Relaxed structures: amorphous SiO2/HfO2 with an oxide layer of 75% La and 25% Ce

Each slab has the added oxide between SiO2 below and HfO2 above. Learned potentials melted, quenched and relaxed it. DFT then relaxed only its middle, for up to 12 steps.

A slab (Ce2Hf24La6O109Si24), relaxed in r2SCAN:
165
Lattice="10.5 0 0 0 10.5 0 0 0 30" pbc="T T F"
O 2.121 7.28 5.439
O 0.8 4.905 5.455
O 3.674 9.359 5.744
O 4.831 1.484 5.848
O 0.813 2.128 5.8
O 10.127 7.461 5.81
O 3.021 3.514 5.916
Si 0.868 6.426 6.022
O 6.137 9.443 6.079
Si 1.425 3.586 6.203
O 0.05 10.174 6.213
Si 4.831 10.38 6.322
Si 3.241 7.932 6.411
Si 4.372 2.923 6.604
O 5.405 4.219 6.589
O 4.287 6.705 6.595
O 6.742 6.724 6.832
Si 9.913 8.779 6.763
Si 0.687 0.964 6.95
O 8.355 8.876 6.993
Si 6.857 8.357 7.075
Si 5.452 5.758 7.202
O 1.055 6.288 7.641
O 2.126 0.716 7.693
O 1.073 3.748 7.779
O 2.691 8.242 7.928
O 4.603 10.493 7.915
O 4.023 2.496 8.147
O 10.264 1.556 8.174
O 0.096 8.623 8.226
Si 3.498 0.993 8.545
Si 1.317 7.613 8.531
O 6.269 8.581 8.561
O 5.309 5.519 8.809
Si 0.381 2.865 8.933
O 9.701 3.657 9.752
O 3.45 0.714 10.142
O 1.488 2.493 10.064
O 1.409 7.201 10.062
Si 6.24 8.755 10.146
Si 5.426 5.948 10.344
O 7.24 9.997 10.452
O 6.428 7.189 10.639
O 4.754 9.049 10.704
O 3.897 6.218 10.83
O 8.024 2.109 11.044
Si 9.11 3.298 11.233
O 5.892 4.704 11.285
Si 3.611 10.037 11.269
O 2.172 9.29 11.438
Si 7.878 0.525 11.54
Si 1.336 7.91 11.511
Si 1.488 2.874 11.643
O 2.138 4.354 11.773
O 10.291 8.141 11.815
O 9.3 0.122 12.105
O 10.416 2.818 12.119
O 8.621 4.571 12.101
Si 3.045 5.646 12.07
O 2.075 6.856 12.556
O 6.744 0.661 12.736
O 2.14 1.855 12.678
O 7.618 8.54 12.762
O 4.098 10.418 12.767
Si 5.684 4.615 12.888
Si 9.176 8.289 13.001
O 4.166 5.215 13.227
O 5.711 3.048 13.326
Si 8.483 5.282 13.582
O 9.204 6.734 13.62
O 6.823 5.423 13.701
Si 6.723 1.83 13.863
La 10.255 0.879 14.036
Ce 3.61 1.411 14.294
O 8.192 2.208 14.307
La 5.96 8.834 14.312
O 9.829 9.09 14.255
O 9.092 4.642 14.903
O 5.804 1.264 15.065
O 1.844 0.714 15.287
O 5.117 7.038 15.564
O 3.031 3.111 15.727
O 1.957 7.758 15.774
O 4.102 10.046 15.811
O 7.448 8.274 16.005
La 3.113 5.863 16.092
La 9.866 7.459 16.123
O 10.191 1.877 16.538
La 8.327 3.34 16.641
Hf 2.291 9.506 16.612
O 0.253 9.681 16.698
Hf 1.626 2.237 16.882
O 7.653 0.963 17.034
O 0.739 5.661 17.063
Hf 6.218 7.236 17.263
O 7.618 5.71 17.421
La 5.446 0.706 17.524
Hf 9.263 0.081 17.715
O 2.438 0.793 17.927
O 4.285 6.621 17.956
O 5.92 9.054 18.189
O 1.684 3.384 18.454
O 9.152 8.698 18.471
O 2.818 9.003 18.557
O 6.559 3.433 18.662
O 9.495 3.893 18.78
Hf 0.646 5.259 18.979
O 9.541 0.987 19.384
Hf 7.668 5.248 19.38
O 1.13 7.163 19.537
O 2.73 5.217 19.568
O 6.513 6.923 19.584
O 6.487 0.606 19.811
O 4.078 1.647 19.8
Ce 3.315 7.195 19.809
O 9.349 6.225 19.883
Hf 2.608 0.054 19.954
Hf 6.363 9.05 20.143
Hf 9.939 8.171 20.245
Hf 2.785 3.239 20.271
O 1.417 1.621 20.432
Hf 6.081 2.499 20.351
Hf 9.962 2.608 20.353
O 7.97 3.654 20.832
O 0.876 4.074 20.844
O 4.397 9.317 20.758
O 1.078 9.406 20.789
O 4.653 3.919 20.864
O 8.192 9.132 20.9
O 2.811 2.713 22.459
O 6.308 2.715 22.461
O 9.81 2.71 22.463
O 2.81 7.961 22.475
O 6.309 7.963 22.476
O 9.809 7.959 22.474
O 2.81 5.24 22.66
O 6.315 5.24 22.665
O 9.812 5.238 22.661
O 2.811 10.488 22.663
O 6.313 10.488 22.665
O 9.811 10.482 22.668
Hf 1.061 4.125 22.945
Hf 4.561 4.128 22.945
Hf 8.063 4.125 22.949
Hf 1.062 9.373 22.959
Hf 4.561 9.375 22.959
Hf 8.06 9.373 22.961
Hf 2.812 1.464 24.045
Hf 6.311 1.463 24.046
Hf 9.812 1.459 24.047
Hf 2.811 6.706 24.055
Hf 6.313 6.708 24.056
Hf 9.813 6.706 24.055
O 1.064 2.754 24.416
O 4.557 2.756 24.416
O 8.057 2.752 24.418
O 1.061 8.001 24.43
O 4.56 8.001 24.43
O 8.056 8 24.432
O 1.062 0.315 24.477
O 4.562 0.317 24.476
O 8.062 0.314 24.48
O 1.061 5.559 24.476
O 4.561 5.561 24.474
O 8.067 5.559 24.479

A slab (Ce2Hf24La6O109Si24), relaxed in r2SCAN:
165
Lattice="10.5 0 0 0 10.5 0 0 0 29" pbc="T T F"
O 8.537 1.519 5.136
O 7.318 6.586 5.238
O 7.627 9.33 5.172
O 8.149 4.062 5.411
O 9.685 7.836 5.368
O 0.241 3.421 5.479
O 1.026 5.926 5.642
Si 9.214 2.897 5.795
O 5.529 4.662 5.783
Si 8.112 7.9 5.802
Si 7.677 0.293 5.867
O 2.837 4.144 6.03
Si 7.079 5.138 5.973
Si 0.442 7.311 6.221
O 6.146 0.677 6.3
Si 1.261 4.443 6.28
O 1.574 8.473 6.487
Si 4.309 4.074 6.709
O 4.557 2.524 7.021
O 8.451 0.153 7.285
O 9.367 2.627 7.393
O 7.882 7.853 7.423
Si 5.653 1.527 7.62
O 7.405 5.312 7.564
O 10.353 6.924 7.672
O 3.285 7.091 7.784
O 0.984 4.418 7.9
Si 2.449 8.462 7.87
O 4.376 4.827 8.143
Si 8.473 1.536 8.153
O 7.002 2.208 8.223
O 3.362 9.729 8.218
Si 7.291 6.694 8.412
O 5.745 7.101 8.561
Si 4.351 6.326 8.719
O 5.255 0.649 8.88
O 1.465 8.309 9.162
Si 0.064 7.351 9.31
Si 0.318 4.437 9.424
Si 3.977 10.451 9.509
O 8.98 1.192 9.615
O 8.359 6.779 9.589
O 9.233 4.099 9.774
O 0.587 5.947 9.947
O 3.009 1.13 10.08
O 4.196 6.026 10.325
O 6.603 4.737 10.371
O 1.156 3.487 10.458
O 4.388 3.366 10.749
O 10.146 8.194 10.695
O 4.377 9.544 10.786
O 6.983 0.038 11.007
Si 8.204 1.127 11.02
Si 8.086 4.233 10.96
Si 5.096 4.81 11.038
Si 3.683 2.017 11.265
O 7.762 2.648 11.493
La 8.05 7.562 11.662
O 9.38 0.508 11.919
Si 5.684 10.034 11.953
O 4.807 1.116 12.051
Si 1.317 3.412 12.078
O 8.462 5.289 12.119
La 1.704 8.509 12.077
O 5.905 8.388 12.225
O 2.552 2.359 12.362
O 5.209 5.108 12.599
O 1.807 4.848 12.662
O 0.063 2.881 12.909
Si 9.689 10.404 13.36
O 8.881 8.994 13.542
O 0.778 10.145 13.473
O 6.32 10.482 13.495
O 0.859 7.029 13.71
La 5.814 2.305 13.98
La 4.987 6.975 13.984
O 3.173 9.03 13.979
Si 1.537 5.572 14.11
O 8.989 0.852 14.485
Hf 9.897 2.83 14.814
O 7.868 3.448 14.789
O 2.947 5.756 14.876
O 0.357 4.788 14.95
O 6.834 7.972 14.97
La 9.295 6.964 15.104
Hf 7.443 9.86 15.139
Ce 2.344 0.051 15.273
O 3.929 1.464 15.325
O 5.888 4.959 15.373
O 6.555 1.072 15.831
O 0.751 1.57 15.763
Si 7.244 4.336 16.038
O 9.093 8.945 16.23
O 8.341 5.442 16.531
O 9.498 3.16 16.741
La 4.108 5.202 17.021
Ce 4.991 1.361 17.416
O 6.663 3.502 17.352
O 3.513 10.083 17.403
O 3.008 7.211 17.565
O 0.144 6.803 17.664
O 6.145 9.815 17.683
O 0.939 10.236 17.669
O 3.849 3.1 17.78
O 5.724 6.866 17.763
Hf 10.389 1.673 17.867
O 1.139 3.399 17.972
Hf 9.972 4.755 18.062
Hf 9.97 8.787 18.052
Hf 4.527 8.459 18.183
O 8.97 0.198 18.405
O 9.162 2.901 19.073
O 8.365 5.274 19.145
O 8.334 8.271 19.099
Hf 7.297 3.424 19.325
O 3.091 5.138 19.29
Hf 6.984 6.69 19.316
Hf 1.889 6.777 19.267
Hf 7.289 10.101 19.294
Hf 2.199 10.294 19.338
Hf 2.502 3.182 19.377
O 3.475 1.321 19.477
O 6.388 1.514 19.501
O 0.887 1.465 19.722
O 3.228 8.539 19.699
O 5.951 4.971 19.828
O 0.553 5.209 19.788
O 5.888 8.514 19.832
O 0.667 8.57 19.758
O 1.877 3.273 21.447
O 7.124 3.278 21.426
O 1.875 6.777 21.449
O 7.122 6.782 21.428
O 1.877 10.28 21.448
O 7.122 10.288 21.424
O 4.595 3.28 21.63
O 9.849 3.274 21.634
O 4.593 6.781 21.626
O 9.85 6.778 21.637
O 4.593 10.281 21.628
O 9.849 10.277 21.632
Hf 0.467 1.526 21.929
Hf 5.712 1.531 21.909
Hf 0.464 5.026 21.931
Hf 5.711 5.031 21.91
Hf 0.465 8.529 21.931
Hf 5.71 8.533 21.907
Hf 3.131 3.277 23.029
Hf 8.372 3.276 23.015
Hf 3.132 6.779 23.029
Hf 8.373 6.779 23.016
Hf 3.131 10.279 23.029
Hf 8.373 10.28 23.013
O 1.836 1.53 23.406
O 4.281 1.528 23.446
O 7.08 1.535 23.385
O 9.522 1.525 23.448
O 1.835 5.028 23.405
O 4.279 5.03 23.444
O 7.079 5.033 23.383
O 9.519 5.026 23.447
O 1.836 8.53 23.406
O 4.28 8.529 23.445
O 7.08 8.538 23.378
O 9.52 8.529 23.449

A slab (Ce2Hf24La6O109Si24), relaxed in r2SCAN:
165
Lattice="10.5 0 0 0 10.5 0 0 0 29" pbc="T T F"
O 0.289 7.352 5.081
O 8.168 8.371 5.08
O 7.539 0.433 5.24
O 5.524 9.154 5.211
O 8.546 5.795 5.289
O 2.95 8.216 5.286
O 7.878 3.098 5.615
Si 9.219 7.242 5.614
Si 7.068 9.426 5.681
O 3.415 0.221 5.942
Si 4.06 9.236 5.941
O 9.895 1.526 6.008
O 10.325 4.081 5.986
Si 1.636 7.568 6.008
Si 8.265 1.59 6.117
O 1.94 2.366 6.135
Si 8.732 4.411 6.108
Si 0.412 2.685 6.551
O 2.099 6.208 6.78
Si 2.875 1.327 6.986
O 9.375 7.399 7.232
O 1.203 8.597 7.197
O 7.112 9.356 7.313
O 4.313 8.902 7.492
O 4.19 2.051 7.631
O 7.849 1.303 7.695
O 8.316 4.594 7.652
O 9.588 9.929 7.945
Si 10.303 8.498 7.995
O 1.874 0.763 8.176
O 0.317 2.795 8.18
O 5.764 4.244 8.181
O 3.12 4.274 8.206
Si 2.657 5.803 8.255
Si 8.041 10.284 8.281
Si 4.426 3.384 8.534
O 3.954 6.67 8.711
Si 7.199 4.621 8.774
Si 4.227 8.275 8.975
Si 1.009 1.732 9.2
O 1.462 5.867 9.284
O 10.472 7.96 9.514
O 7.218 6.01 9.619
O 5.628 8.374 9.81
O 7.553 10.181 9.814
O 3.178 9.026 9.984
O 10.387 0.937 10.078
O 4.522 3.014 10.098
O 1.983 2.462 10.247
O 7.322 3.736 10.184
Si 0.655 6.726 10.381
Si 6.789 9.016 10.694
O 10.069 5.624 10.947
Si 6.887 5.229 11.05
O 3.865 0.821 11.142
Si 3.381 2.394 11.104
O 7.818 7.921 11.295
Si 3.039 9.943 11.382
O 5.405 5.405 11.495
O 1.582 7.191 11.564
Si 0.009 0.425 11.652
O 1.57 0.007 11.832
La 7.469 1.855 11.754
O 9.764 9.482 11.845
O 6.338 9.872 12.011
O 7.925 5.093 12.28
La 3.715 6.691 12.333
O 3.234 3.156 12.477
Si 9.506 5.439 12.456
Si 8.859 8.351 12.498
O 9.752 1.504 12.582
O 3.544 9.129 12.653
O 9.592 7.008 13.054
O 6.236 2.473 13.257
O 10.155 4.466 13.54
O 5.712 7.667 13.512
Si 6.373 9.133 13.562
O 8.029 8.941 13.748
O 3.502 5.663 14.269
O 1.287 1.663 14.72
Ce 3.06 3.562 14.705
O 5.913 10.195 14.651
La 2.82 10.122 14.845
Hf 10.294 2.83 14.977
O 4.016 1.62 15.13
Ce 6.171 1.847 15.302
O 8.297 2.501 15.285
La 5.582 6.476 15.572
La 10.171 6.644 15.584
O 1.071 4.292 15.72
O 8.086 5.909 15.691
O 4.914 4.058 15.81
O 1.11 8.805 15.845
O 4.179 8.501 16.09
O 10.193 2.716 17.211
La 8.096 4.119 17.338
O 6.154 2.672 17.525
O 2.878 2.758 17.541
O 6.407 0.076 17.611
O 2.908 5.343 17.647
O 10.129 5.427 17.646
O 6.485 8.032 17.58
O 9.633 8.021 17.569
O 2.81 10.357 17.599
O 9.712 0.054 17.671
O 6.068 5.412 17.708
Hf 0.893 9.36 17.727
Hf 4.743 9.295 17.782
Hf 1.196 4.005 17.865
Hf 4.559 3.952 17.967
Hf 8.063 9.277 18.114
O 1.274 7.773 18.919
Hf 2.841 1.343 19.135
Hf 9.875 1.494 19.128
O 4.447 7.779 19.084
Hf 6.358 1.457 19.18
O 8.155 2.505 19.199
Hf 2.848 6.53 19.248
Hf 6.365 6.676 19.212
Hf 9.818 6.662 19.2
O 1.103 2.578 19.367
O 4.564 2.54 19.459
O 8.112 5.399 19.545
O 1.074 0.043 19.582
O 4.591 0.03 19.58
O 8.088 7.882 19.56
O 8.04 0.036 19.68
O 1.113 5.29 19.663
O 4.574 5.27 19.695
O 2.839 1.196 21.305
O 6.335 1.193 21.304
O 9.838 1.191 21.304
O 2.831 6.444 21.299
O 6.338 6.442 21.301
O 9.84 6.441 21.301
O 2.837 3.918 21.495
O 6.338 3.916 21.495
O 9.838 3.913 21.491
O 2.838 9.17 21.496
O 6.337 9.166 21.493
O 9.838 9.166 21.492
Hf 1.087 5.036 21.784
Hf 4.587 5.034 21.783
Hf 8.089 5.033 21.784
Hf 1.088 10.286 21.787
Hf 4.588 10.287 21.788
Hf 8.088 10.284 21.786
Hf 6.337 2.449 22.887
Hf 9.838 2.449 22.886
Hf 2.837 2.45 22.888
Hf 2.836 7.698 22.884
Hf 6.337 7.699 22.883
Hf 9.838 7.698 22.884
O 1.088 1.158 23.259
O 4.588 1.159 23.26
O 8.087 1.157 23.255
O 1.085 3.6 23.313
O 4.587 3.6 23.313
O 8.089 3.599 23.314
O 1.087 6.407 23.257
O 4.583 6.409 23.251
O 8.089 6.407 23.254
O 1.086 8.849 23.313
O 4.588 8.849 23.313
O 8.087 8.848 23.312

A slab (Ce2Hf24La6O109Si24), relaxed in r2SCAN:
165
Lattice="10.5 0 0 0 10.5 0 0 0 29" pbc="T T F"
O 8.62 4.161 5.103
O 5.714 4.137 5.295
O 0.747 5.16 5.261
O 2.702 7.331 5.388
O 5.277 7.773 5.575
O 3.892 2.138 5.723
O 7.341 6.293 5.712
Si 7.195 4.681 5.774
Si 10.064 4.243 5.923
O 3.81 9.864 5.9
O 3.202 4.806 6.011
Si 2.022 5.938 5.978
Si 4.367 3.67 6.146
Si 3.845 8.242 6.143
O 0.061 2.708 6.272
Si 6.628 7.547 6.429
O 7.486 8.92 6.361
O 9.301 0.423 6.541
Si 3.911 0.792 6.681
Si 8.727 9.537 7.192
O 7.202 4.192 7.311
O 9.757 8.275 7.275
Si 9.943 1.676 7.396
O 9.688 4.899 7.374
O 1.394 6.51 7.36
O 2.667 0.768 7.692
O 5.21 1.019 7.677
O 4.679 3.568 7.735
O 3.847 7.892 7.747
O 6.277 7.185 7.996
Si 0.535 7.675 8.081
Si 8.517 4.153 8.231
O 8.979 2.593 8.348
O 1.433 8.998 8.325
O 0.371 0.977 8.527
O 8.257 10.079 8.643
Si 1.675 0.043 8.729
Si 5.148 2.332 8.664
Si 4.896 7.31 8.854
O 6.564 2.399 9.338
O 0.103 6.932 9.495
O 8.579 5.079 9.553
O 3.957 2.204 9.731
O 4.744 6.026 9.857
O 5.057 8.617 9.852
O 2.054 0.275 10.27
Si 9.88 5.685 10.317
Si 8.161 10.19 10.288
O 0.339 4.372 10.619
Si 3.146 1.375 10.825
O 6.46 4.153 10.821
O 8.129 8.654 10.828
O 7.044 0.668 10.908
Si 6.834 2.466 10.967
O 9.56 0.292 11.052
Si 5.633 5.439 11.115
Si 4.471 9.117 11.287
O 4.233 0.303 11.406
O 8.401 2.742 11.389
O 3.075 8.367 11.529
O 2.365 2.602 11.553
O 9.318 6.473 11.648
O 6.628 6.619 11.669
Si 1.06 3.549 11.861
Si 8.017 7.469 11.93
Si 9.21 1.543 12.094
La 1.092 8.878 12.32
O 5.82 2.398 12.352
O 4.759 4.992 12.481
O 5.483 8.969 12.525
O 0.12 2.32 12.575
O 1.352 4.716 12.874
Si 5.453 3.696 13.323
O 2.409 0.19 13.414
O 8.507 1.048 13.428
O 8 7.968 13.46
La 4.815 0.352 13.871
O 1.527 7.24 13.928
O 6.674 4.333 14.132
La 5.662 7.078 14.144
O 4.442 2.968 14.401
O 0.333 9.74 14.483
Hf 1.121 1.272 14.632
Hf 1.311 5.414 14.738
O 1.661 3.233 14.951
O 4.463 8.849 14.996
La 8.639 9.899 15.139
La 8.371 3.068 15.301
O 6.65 0.96 15.527
O 9.905 1.429 15.601
O 9.972 4.994 15.601
La 2.294 8.713 15.605
O 3.18 5.301 15.671
Hf 3.329 3.293 16.039
O 2.537 1.012 16.056
O 6.5 6.831 16.207
O 1.307 6.649 16.587
O 7.897 9.82 17.508
Ce 6.335 0.896 17.634
O 4.24 2.153 17.558
O 7.972 2.504 17.577
O 1.645 4.089 17.612
Ce 10.06 5.762 17.645
O 4.585 4.62 17.682
O 1.497 9.465 17.676
O 7.93 5.121 17.904
Hf 2.773 5.817 17.919
Hf 6.091 6.098 17.909
O 4.486 10.03 17.859
Hf 2.659 0.66 18.161
O 4.195 7.21 18.206
O 0.865 1.53 18.487
O 9.555 7.673 18.545
O 1.413 6.737 19.098
O 6.536 7.577 19.178
Hf 7.866 3.568 19.257
Hf 0.881 8.63 19.338
Hf 8.11 8.92 19.257
Hf 1.255 3.161 19.392
Hf 4.558 3.312 19.358
Hf 4.739 8.783 19.358
O 6.271 2.232 19.463
O 9.879 4.217 19.591
O 2.997 2.035 19.728
O 2.923 4.665 19.796
O 6.231 4.748 19.803
O 2.805 9.671 19.835
O 6.358 10.008 19.822
O 9.817 9.856 19.906
O 1.083 3.451 21.485
O 4.581 3.457 21.482
O 8.09 3.451 21.484
O 1.086 8.7 21.492
O 4.585 8.705 21.49
O 8.094 8.7 21.493
O 1.082 0.728 21.688
O 4.583 0.73 21.682
O 8.086 0.727 21.686
O 1.084 5.979 21.685
O 4.586 5.983 21.677
O 8.086 5.98 21.682
Hf 2.835 4.868 21.966
Hf 6.335 4.87 21.965
Hf 9.835 4.866 21.97
Hf 2.832 10.117 21.975
Hf 6.333 10.118 21.974
Hf 9.835 10.115 21.979
Hf 1.083 2.206 23.072
Hf 4.582 2.206 23.066
Hf 8.084 2.204 23.07
Hf 1.086 7.452 23.077
Hf 4.587 7.453 23.072
Hf 8.088 7.45 23.076
O 2.832 3.501 23.441
O 6.332 3.5 23.436
O 9.833 3.499 23.446
O 2.834 8.749 23.448
O 6.337 8.748 23.446
O 2.834 1.06 23.497
O 6.332 1.06 23.495
O 9.832 1.058 23.5
O 2.839 6.306 23.494
O 6.336 6.306 23.493
O 9.835 6.305 23.498
O 9.838 8.747 23.455

A slab (Ce2Hf24La6O109Si24), relaxed in r2SCAN:
165
Lattice="10.5 0 0 0 10.5 0 0 0 30" pbc="T T F"
O 6.755 5.609 5.505
O 3.919 6.022 5.496
O 9.316 6.219 5.513
O 10.026 8.776 5.512
O 8.464 3.611 5.68
O 1.366 6.71 5.678
O 8.96 0.891 5.894
Si 8.218 5.173 6.079
Si 10.4 7.28 6.08
O 2.693 2.35 6.192
O 5.055 3.831 6.247
Si 5.292 5.45 6.179
O 0.951 0.298 6.36
Si 9.948 10.167 6.362
Si 2.692 6.386 6.53
Si 8.991 2.382 6.599
O 4.995 1.237 6.887
Si 4.161 2.634 6.864
O 0.071 2.704 6.871
Si 1.38 1.749 6.958
O 3.12 7.67 7.424
O 5.401 6.365 7.546
O 5.299 9.043 7.498
O 2.547 5.173 7.623
O 8.339 5.241 7.698
O 10.437 7.407 7.711
O 9.418 9.768 7.86
Si 5.199 0.071 8.013
O 8.08 2.36 7.953
Si 4.609 7.704 8.081
O 3.86 3.095 8.386
O 1.715 1.569 8.521
O 6.625 0.3 8.721
Si 9.597 8.398 8.71
O 3.906 0.121 8.991
Si 3.162 4.442 8.951
O 8.208 7.57 8.979
Si 8.342 5.941 9.139
Si 7.2 1.848 9.179
O 6.046 2.945 9.595
O 4.512 7.833 9.674
O 1.91 3.987 9.827
Si 1.593 2.413 9.938
O 4.346 5.032 9.882
O 6.907 5.567 9.85
O 9.304 4.798 9.96
O 10.244 8.341 10.175
O 1.549 10.023 10.192
Si 3.028 0.117 10.312
Si 5.833 4.458 10.322
O 8.226 2.058 10.413
O 0.15 2.434 10.624
O 2.766 1.648 10.84
Si 9.273 3.318 10.771
O 2.238 7.702 11.068
Si 3.851 8.074 11.147
Si 1.005 8.776 11.103
O 3.861 9.748 11.404
O 5.943 4.202 11.905
O 8.944 3.639 12.299
O 4.59 7.296 12.28
La 4.978 1.895 12.633
O 0.557 9.182 12.582
O 3.226 3.712 12.761
O 6.343 0.247 13.321
Ce 7.686 4.709 13.644
O 0.739 2.941 13.84
La 3.915 5.799 13.817
La 0.196 0.661 14.021
Si 2.344 3.09 13.951
O 9.436 5.915 14.235
O 2.959 1.577 14.252
O 6.057 3.054 14.303
O 8.796 9.876 14.269
O 1.945 7.097 14.407
O 6.539 6.314 14.493
Si 7.23 10.235 14.566
Ce 0.025 7.777 14.655
O 2.64 4.037 15.26
O 6.604 8.899 15.289
O 0.975 9.605 15.508
O 7.231 0.992 15.65
O 8.174 3.511 15.556
Si 6.819 2.572 15.693
O 4.556 7.162 15.694
Si 6.17 7.389 15.684
La 0.126 4.438 15.884
La 2.912 8.528 16.437
La 3.249 1.984 16.694
O 0.467 6.663 16.716
O 0.828 2.571 16.881
O 5.725 2.854 16.853
O 4.344 10.275 16.904
O 6.706 7.034 17.159
O 9.762 4.637 18.51
O 1.732 4.669 18.547
O 1.859 8.359 18.541
O 1.813 1.004 18.608
O 4.467 4.721 18.631
O 4.637 8.163 18.648
Hf 5.458 10.201 18.629
O 6.854 1.232 18.654
O 7.013 4.65 18.657
O 9.813 8.26 18.723
O 9.756 1.103 18.752
O 4.357 1.482 18.756
Hf 5.771 6.316 18.814
Hf 0.534 6.431 18.769
Hf 0.53 2.885 18.882
Hf 5.841 3.021 18.998
Hf 0.536 9.939 19.128
O 7.216 9.616 19.764
Hf 8.297 1.124 20.103
Hf 3.1 4.72 20.134
Hf 8.444 4.665 20.105
O 7.247 6.601 20.146
Hf 3.206 8.178 20.166
Hf 8.489 8.171 20.219
Hf 3.05 1.202 20.265
O 1.974 2.93 20.35
O 2.001 6.509 20.255
O 7.289 2.921 20.445
O 4.498 10.032 20.489
O 9.756 2.972 20.577
O 9.783 6.368 20.558
O 4.508 6.45 20.612
O 1.931 9.899 20.58
O 4.516 3.037 20.67
O 9.687 9.952 20.695
O 3.354 1.204 22.291
O 8.605 1.209 22.289
O 3.358 4.705 22.291
O 8.608 4.71 22.29
O 3.36 8.21 22.294
O 8.612 8.202 22.292
O 0.629 1.203 22.485
O 5.879 1.205 22.488
O 0.633 4.705 22.487
O 5.883 4.705 22.485
O 0.638 8.204 22.485
O 5.885 8.203 22.487
Hf 4.765 2.955 22.775
Hf 10.015 2.954 22.772
Hf 4.769 6.454 22.776
Hf 10.018 6.455 22.775
Hf 4.766 9.953 22.776
Hf 10.018 9.952 22.771
Hf 2.101 1.203 23.874
Hf 7.35 1.205 23.873
Hf 2.101 4.702 23.875
Hf 7.353 4.705 23.875
Hf 2.104 8.203 23.877
Hf 7.354 8.203 23.875
O 3.392 2.954 24.244
O 8.643 2.957 24.241
O 3.395 6.452 24.244
O 8.646 6.454 24.247
O 3.395 9.955 24.249
O 8.645 9.956 24.239
O 0.952 2.952 24.301
O 6.202 2.956 24.302
O 0.954 6.454 24.305
O 6.205 6.454 24.304
O 0.953 9.952 24.301
O 6.204 9.953 24.302

A slab (Ce2Hf24La6O109Si24), relaxed in r2SCAN:
165
Lattice="10.5 0 0 0 10.5 0 0 0 30" pbc="T T F"
O 10.09 9.16 5.424
O 9.346 1.275 5.508
O 10.116 6.56 5.493
O 9.196 4.045 5.639
O 2.081 8.043 5.733
Si 0.441 7.893 6.005
O 7.469 5.895 6.174
Si 9.2 10.285 6.2
Si 9.087 5.543 6.285
O 4.703 9.292 6.323
O 7.614 9.796 6.296
Si 9.341 2.633 6.429
O 5.853 1.203 6.49
O 4.55 5.86 6.48
Si 3.198 8.731 6.805
Si 6.062 10.117 6.835
Si 6.083 5.442 6.947
O 5.995 3.833 6.951
O 0.166 2.857 7.331
Si 6.465 2.39 7.433
O 8.076 2.392 7.408
O 2.293 9.936 7.4
O 0.282 7.858 7.647
O 10.027 10.475 7.605
O 1.754 5.787 7.748
Si 3.392 6.002 7.681
O 9.614 5.577 7.861
O 3.493 7.612 7.958
Si 1.002 10.329 8.299
O 6.267 6.156 8.39
Si 0.398 6.431 8.457
O 6.15 9.936 8.452
O 3.85 4.76 8.651
O 1.461 1.271 8.88
Si 0.568 2.601 8.873
O 6.029 2.026 8.951
O 1.518 3.774 9.509
O 0.802 9.357 9.541
Si 6.417 0.563 9.634
O 9.805 2.433 9.878
Si 6.407 6.301 9.944
Si 2.933 4.433 10.006
O 0.311 6.549 10.046
O 7.978 0.575 10.137
O 7.855 6.868 10.211
O 2.654 5.913 10.722
O 5.51 0.055 10.863
Si 9.171 1.375 10.936
O 3.7 3.47 11.007
Si 0.248 9.324 11.031
O 5.398 6.044 11.057
Si 1.357 6.712 11.302
O 10.396 0.364 11.431
O 9.388 8.565 11.361
Si 8.141 7.627 11.636
O 1.43 8.346 11.655
O 6.838 8.511 11.937
O 6.014 2.711 12.025
O 8.555 2.109 12.231
Si 5.906 9.823 12.284
Si 4.452 3.098 12.425
O 0.976 6.03 12.694
O 8.401 6.47 12.715
Si 7.102 2.003 13.012
O 4.648 9.204 13.034
O 6.811 0.376 13.127
O 3.797 1.838 13.164
La 4.601 6.719 13.445
O 4.464 4.338 13.474
La 2.635 10.385 13.911
Si 1.139 6.713 14.213
O 2.433 7.703 14.22
Si 8.684 6.73 14.321
O 10.169 7.461 14.426
O 7.065 2.614 14.484
O 0.56 10.464 14.742
O 7.647 7.854 14.806
O 8.486 5.45 15.241
O 1.354 5.606 15.319
O 4.874 6.404 15.604
La 4.717 2.882 15.671
Ce 9.084 9.676 15.717
O 3.169 1.06 15.801
O 9.141 1.255 16.125
Ce 8.624 3.337 16.208
La 1.125 1.232 16.845
La 2.809 6.258 16.926
La 6.694 6.687 16.887
O 6.782 3.952 17.047
O 0.051 3.49 17.064
O 3.491 4.033 17.099
O 7.28 9.056 17.079
O 0.048 9.398 17.146
O 4.794 7.656 18.472
O 5.235 2.567 18.834
O 8.696 2.696 18.808
O 8.685 5.199 18.809
O 1.866 7.857 18.769
O 1.783 2.607 18.873
O 1.774 5.176 18.888
O 5.287 5.153 18.913
O 8.862 7.907 18.877
O 1.878 10.428 18.877
O 5.279 10.235 19
O 8.854 10.464 18.981
Hf 0.006 3.843 19.116
Hf 7.191 9.272 19.078
Hf 3.544 3.766 19.176
Hf 6.949 3.827 19.198
Hf 0.047 9.082 19.185
Hf 3.537 9.071 19.299
O 6.886 7.638 20.305
Hf 5.276 1.215 20.423
Hf 8.758 1.328 20.447
Hf 1.755 6.502 20.44
Hf 5.205 6.497 20.395
Hf 8.76 6.496 20.367
Hf 1.785 1.255 20.46
O 0.012 2.407 20.596
O 0.069 7.622 20.646
O 3.533 2.356 20.687
O 6.987 2.402 20.671
O 3.509 5.104 20.833
O 10.489 5.123 20.811
O 3.52 7.678 20.756
O 7.023 5.144 20.86
O 0.096 10.363 20.859
O 3.515 10.358 20.906
O 7.071 10.404 20.877
O 1.771 1.021 22.544
O 5.283 1.016 22.548
O 8.783 1.021 22.545
O 1.766 6.269 22.541
O 5.282 6.266 22.542
O 8.771 6.271 22.544
O 1.772 3.745 22.734
O 5.275 3.74 22.732
O 8.772 3.744 22.736
O 1.777 8.996 22.73
O 5.28 8.993 22.735
O 8.778 8.994 22.741
Hf 0.021 4.864 23.025
Hf 3.523 4.859 23.022
Hf 7.024 4.863 23.026
Hf 0.028 10.116 23.027
Hf 3.528 10.112 23.027
Hf 7.031 10.111 23.03
Hf 1.772 2.279 24.126
Hf 5.276 2.278 24.127
Hf 8.775 2.278 24.127
Hf 1.774 7.529 24.121
Hf 5.277 7.525 24.124
Hf 8.777 7.526 24.128
O 0.028 0.988 24.501
O 3.525 0.987 24.494
O 7.031 0.988 24.499
O 0.021 6.237 24.496
O 3.524 6.236 24.486
O 7.026 6.236 24.5
O 0.023 3.43 24.554
O 3.524 3.428 24.552
O 7.021 3.429 24.556
O 0.03 8.679 24.554
O 3.525 8.676 24.552
O 7.025 8.678 24.558
